Relaxed crystal structures

CaRh6Ge3Sb (P-6m2), relaxed in r2SCAN:
{"group": "P-6m2", "cell": {"a": 7.315, "c": 3.836}, "sites": [["Ca", "1a", 0, 0, 0], ["Rh", "3j", 0.5379, 0.4621, 0], ["Rh", "3k", 0.1926, 0.8074, 0.5], ["Ge", "3k", 0.8027, 0.1973, 0.5], ["Sb", "1c", "1/3", "2/3", 0]]}

HfRh6Ge3P (P-6m2), relaxed in r2SCAN:
{"group": "P-6m2", "cell": {"a": 7.04, "c": 3.757}, "sites": [["Hf", "1a", 0, 0, 0], ["Rh", "3j", 0.5273, 0.4727, 0], ["Rh", "3k", 0.1985, 0.8015, 0.5], ["Ge", "3k", 0.806, 0.194, 0.5], ["P", "1c", "1/3", "2/3", 0]]}

HfRh6Si3P (P-6m2), relaxed in r2SCAN:
{"group": "P-6m2", "cell": {"a": 6.888, "c": 3.732}, "sites": [["Hf", "1a", 0, 0, 0], ["Rh", "3j", 0.5296, 0.4704, 0], ["Rh", "3k", 0.1946, 0.8054, 0.5], ["Si", "3k", 0.8034, 0.1966, 0.5], ["P", "1c", "1/3", "2/3", 0]]}

MgRh6Ge3P (P-6m2), relaxed in r2SCAN:
{"group": "P-6m2", "cell": {"a": 7.12, "c": 3.683}, "sites": [["Mg", "1a", 0, 0, 0], ["Rh", "3j", 0.53, 0.47, 0], ["Rh", "3k", 0.2008, 0.7992, 0.5], ["Ge", "3k", 0.8071, 0.1929, 0.5], ["P", "1c", "1/3", "2/3", 0]]}

ZrRh6Ge3P (P-6m2), relaxed in r2SCAN:
{"group": "P-6m2", "cell": {"a": 7.026, "c": 3.789}, "sites": [["Zr", "1a", 0, 0, 0], ["Rh", "3j", 0.5269, 0.4731, 0], ["Rh", "3k", 0.1997, 0.8003, 0.5], ["Ge", "3k", 0.8055, 0.1945, 0.5], ["P", "1c", "1/3", "2/3", 0]]}

RhSi (Pnma), relaxed in r2SCAN:
{"group": "Pnma", "cell": {"a": 5.544, "b": 3.094, "c": 6.374}, "sites": [["Rh", "4c", 0.0021, 0.25, 0.2026], ["Si", "4c", 0.1837, 0.25, 0.5571]]}
